Tetragonal NaGaSiO4 from first principles

This crystal was built from NaGaGeO4 (I-4; itself a constructed crystal) by replacing Ge by Si.

The geometry is from r2SCAN (VASP, 520 eV cutoff) under symmetry constraints. Single-point runs followed with the hybrid HSE06 (VASP). Values from PBEsol (VASP) follow a separate relaxation.

Computing times, on virtual CPUs of a shared AMD EPYC server
Method | k-points | One run
r2SCAN (VASP) | 6×6×6 | 3.2 min on 1 CPU
PBEsol (VASP) | 6×6×6 | 69 s on 1 CPU
revTPSS (VASP) | 6×6×6 | 4 min on 1 CPU
MS1 (VASP) | 6×6×6 | 2.8 min on 1 CPU
HSE06 (VASP) | 3×3×3 | 2.9 min on 4 CPUs
RPA@r2SCAN (VASP) | n/a | 32 min on 16 CPUs
HSE06+BSE (VASP) | 7×7×7 | 14 min on 16 CPUs
One run is the wall time to compute the 7-atom cell from scratch, at fixed geometry with those k-points, plus any analysis of its bands, orbitals and charges, which differs between methods. Semilocal runs correct the energies, forces and stresses of HSE06 (VASP) for a coarse k-mesh, and a single run's time leaves them out. The time of a method with +BSE in its name includes its semilocal bands and screening, but not the run whose gap it borrows. The RPA's time for a cell covers about twenty starts of its program, on the primitive cell and several k-meshes, which count as one run.

For the thermal conductivity, force constants were fitted to randomly displaced supercells, with k-meshes of their own, for the phonons' Boltzmann equation with three-phonon, four-phonon and isotope scattering. The crystal is perfect, ordered and at its 0 K volume, and conduction and scattering by electrons are left out. With r2SCAN or PBEsol, half of about 90 measured crystals came within a fifth and nine in ten within a factor of 2, not counting the softest and most anharmonic, for which no value is given. Heat that tunnels between modes is added, by Wigner's formula. Where no program gave Born charges under r2SCAN, PBEsol's were used, which in eleven tests changed a value by up to 4%. Where vibrations are sensitive to thermal motion, as here, PBEsol has typically come out a sixth too low. The HSE06 k-mesh is coarse, which can put its gap about 0.05 eV off.

Property | r2SCAN | HSE06 | PBEsol
Band gap (eV) | 4.77 | 5.97 | 4.05
Formation energy (eV/atom) | −2.521 | n/a | −2.363
Volume per atom (Å³) | 13.46 | n/a | 13.59
Mean lattice thermal conductivity at 300 K (W/(m K)) | 3.17 | n/a | 3.49
Mean static permittivity | n/a | n/a | 6.1
Bulk modulus (GPa) | n/a | n/a | 52

In r2SCAN the gap is indirect; the valence edge is mainly O p; the conduction edge is mainly O s and Ga s. Excitons were added by the Bethe-Salpeter equation (HSE06+BSE, in VASP), on r2SCAN bands moved rigidly to the gap of HSE06. In tests, such excitons' binding energies lay 10 to 90% above those of published calculations. The ions are held still. In a polar crystal their screening weakens the real binding, at times severalfold if it is well under 1 eV. The equation's k-mesh and limited bands can put its refractive index 5% off, or 10% near the absorption edge. HSE06's gap is often 1 to 3 eV too narrow in a wide-gap crystal, and about 1 eV in a thin film, which puts the excitons too low by as much, and an index up to 15% too high. In HSE06+BSE, the lowest direct exciton's binding energy is 1.17 eV, the lowest bright exciton's energy is 5.10 eV and the mean refractive index at 589 nm is 1.66. The binding energy counts from the smallest direct gap, and that exciton is bright.

At 0 K, PBEsol finds no imaginary vibration at the zone centre. The RPA's numerical error is about 5 meV per atom in a crystal with a clear gap and 15 in one without, or at times three times that, so it doesn't resolve smaller differences. In RPA@r2SCAN (VASP), at the r2SCAN geometry, this crystal's formation energy from the elements is −2.533 eV/atom.

The crystal is tetragonal, I-4 (No. 82), with a = 4.958 Å, c = 7.668 Å. Its sites are O 8g (0.352, 0.268, 0.117); Na 2a (0, 0, 0); Ga 2d (1/2, 0, 1/4); Si 2b (0, 0, 1/2).